Relaxed surfaces of FeTcAl2 (Fm-3m)

Miller indices refer to the conventional cell with roughly a = 5.9 Å. A slab's termination, or an adsorbate's site, needn't be the most stable one. Unless it was free, the lattice is the bulk crystal's, which may come from another functional.

A (110) slab (20 Al, 10 Fe and 10 Tc atoms), relaxed in r2SCAN with the first 8 atoms held:
40
Lattice="7.3715 0 0 2.4572 6.7894 0 0 0 22.9519" pbc="T T F"
Fe 3.686 0 11.476
Al 1.229 0.87 11.476
Tc 6.143 1.697 11.476
Al 3.686 2.525 11.476
Fe 1.229 3.395 11.476
Al 6.143 4.264 11.476
Tc 3.686 5.092 11.476
Al 8.6 5.92 11.476
Al 1.178 0.823 6.984
Al 3.736 2.571 6.984
Al 6.093 4.218 6.984
Al 8.65 5.966 6.984
Fe 3.686 0 7.372
Tc 6.143 1.697 7.381
Fe 1.229 3.395 7.372
Tc 3.686 5.092 7.381
Tc 2.457 1.697 9.187
Tc 7.372 5.092 9.187
Fe 0 0 9.272
Fe 4.914 3.395 9.272
Al 4.918 0.85 9.474
Al 7.368 2.545 9.474
Al 2.461 4.245 9.474
Al 4.911 5.94 9.474
Al 4.918 0.85 13.478
Al 7.368 2.545 13.478
Al 2.461 4.245 13.478
Al 4.911 5.94 13.478
Fe 0 0 13.68
Fe 4.914 3.395 13.68
Tc 2.457 1.697 13.765
Tc 7.372 5.092 13.765
Fe 3.686 0 15.58
Tc 6.143 1.697 15.571
Fe 1.229 3.395 15.58
Tc 3.686 5.092 15.571
Al 1.178 0.823 15.968
Al 3.736 2.571 15.968
Al 6.093 4.218 15.968
Al 8.65 5.966 15.968

A (111) slab (16 Al, 8 Fe and 8 Tc atoms, net moment 0.9 μB), relaxed in r2SCAN with the first 14 atoms held:
32
Lattice="4.256 0 0 0 7.3715 0 0 0 28.0188" pbc="T T F"
Al 0 0 11.484
Al 2.128 3.686 11.484
Tc 2.128 1.229 12.312
Tc 0 4.914 12.312
Al 0 2.457 13.14
Al 2.128 6.143 13.14
Fe 0 0 14.009
Fe 2.128 3.686 14.009
Al 2.128 1.229 14.879
Al 0 4.914 14.879
Tc 0 2.457 15.707
Tc 2.128 6.143 15.707
Al 0 0 16.535
Al 2.128 3.686 16.535
Fe 2.128 1.292 7.49
Al 0 2.854 7.715
Al 2.128 6.039 8.07
Tc 0 0.342 8.704
Tc 2.128 3.5 8.941
Al 0 5.082 9.5
Al 2.128 1.064 9.924
Fe 0 2.5 10.421
Fe 2.128 6.048 10.611
Fe 0 5.01 17.408
Fe 2.128 1.186 17.598
Al 0 2.622 18.095
Al 2.128 5.975 18.519
Tc 0 0.186 19.078
Tc 2.128 3.344 19.314
Al 0 5.019 19.949
Al 2.128 0.832 20.304
Fe 0 2.393 20.529

A (331) slab (32 Al, 16 Fe and 16 Tc atoms, net moment 2.4 μB), relaxed in r2SCAN with the first 22 atoms held:
64
Lattice="8.5119 0 0 2.128 9.156 0 0 0 25.3724" pbc="T T F"
Al 2.128 3.206 10.992
Al 6.384 3.206 10.992
Fe 4.256 1.737 11.32
Fe 8.512 1.737 11.32
Al 2.128 0.268 11.647
Al 6.384 0.268 11.647
Tc 2.128 7.986 12.003
Tc 6.384 7.986 12.003
Al 4.256 6.548 12.359
Al 8.512 6.548 12.359
Fe 2.128 5.079 12.686
Fe 6.384 5.079 12.686
Al 4.256 3.61 13.014
Al 8.512 3.61 13.014
Tc 2.128 2.172 13.369
Tc 6.384 2.172 13.369
Al 4.256 0.734 13.725
Al 8.512 0.734 13.725
Fe 4.256 8.42 14.053
Fe 8.512 8.42 14.053
Al 2.128 6.951 14.38
Al 6.384 6.951 14.38
Fe 8.033 0.457 7.49
Al 3.958 8.4 7.604
Al 7.865 8.37 7.554
Al 8.135 5.54 8.042
Al 3.761 5.601 8.023
Tc 1.646 7.07 8.053
Tc 5.925 6.826 8.2
Al 8.174 2.767 8.645
Fe 1.815 4.128 8.641
Fe 5.998 4.157 8.626
Al 3.974 2.516 8.682
Tc 6.231 1.27 9.198
Tc 1.733 1.366 9.188
Al 6.134 9.085 9.531
Al 10.494 8.911 9.794
Fe 4.214 7.455 9.932
Fe 8.381 7.466 9.921
Tc 4.244 4.563 10.439
Al 2.116 6.08 10.385
Tc 8.54 4.583 10.485
Al 6.369 6 10.475
Al 2.143 4.158 14.898
Tc 4.268 5.595 14.934
Tc 8.483 5.575 14.887
Al 6.396 4.078 14.988
Fe 4.298 2.703 15.44
Fe 8.643 2.692 15.451
Al 6.529 1.247 15.578
Al 2.378 1.072 15.841
Tc 6.779 8.792 16.184
Tc 2.281 8.888 16.174
Fe 2.514 6.001 16.746
Fe 6.697 6.03 16.731
Al 8.85 7.39 16.728
Al 4.538 7.642 16.691
Tc 2.587 3.332 17.172
Tc 6.866 3.088 17.32
Al 4.751 4.557 17.349
Al 8.889 4.618 17.331
Al 0.647 1.788 17.818
Al 4.554 1.758 17.768
Fe 6.863 0.545 17.883

A (311) slab (24 Al, 12 Fe and 12 Tc atoms), relaxed in r2SCAN with the first 18 atoms held:
48
Lattice="7.2204 0 0 -2.5086 8.1339 0 0 0 25.3206" pbc="T T F"
Tc 4.788 1.477 10.847
Tc 3.534 5.544 10.847
Al 2.374 0.732 11.304
Al 1.12 4.799 11.304
Fe 0 0 11.754
Fe -1.254 4.067 11.754
Al 3.592 3.335 12.203
Al 2.337 7.402 12.203
Tc 1.178 2.59 12.66
Tc -0.076 6.657 12.66
Al 5.985 1.846 13.117
Al 4.73 5.913 13.117
Fe 3.61 1.113 13.567
Fe 2.356 5.18 13.567
Al 1.236 0.381 14.017
Al -0.019 4.448 14.017
Tc 4.788 3.704 14.474
Tc 3.534 7.771 14.474
Tc 2.647 7.538 7.45
Al 0.17 6.746 7.727
Al 1.122 2.643 7.893
Fe 4.833 6.07 8.244
Fe 6.017 1.701 8.262
Al 3.501 1.075 8.567
Al 2.279 5.209 8.566
Tc 1.086 0.323 8.937
Tc -0.194 4.486 9
Al 4.66 3.655 9.368
Al 3.477 7.729 9.691
Fe 2.371 2.971 9.998
Fe 1.133 7.042 10.004
Al 0.005 2.258 10.439
Al -1.219 6.319 10.473
Al 1.065 6.994 14.847
Al 2.35 2.923 14.882
Fe -0.016 2.21 15.322
Fe -1.289 6.271 15.317
Al 3.585 5.583 15.627
Al 4.916 1.526 15.953
Tc 2.549 0.693 16.32
Tc 1.266 4.856 16.384
Al -1.146 4.104 16.755
Al -2.433 8.106 16.755
Fe 3.558 3.479 17.058
Fe 2.233 7.244 17.076
Al 1.234 2.536 17.428
Al -0.325 6.567 17.596
Tc 4.418 5.776 17.868
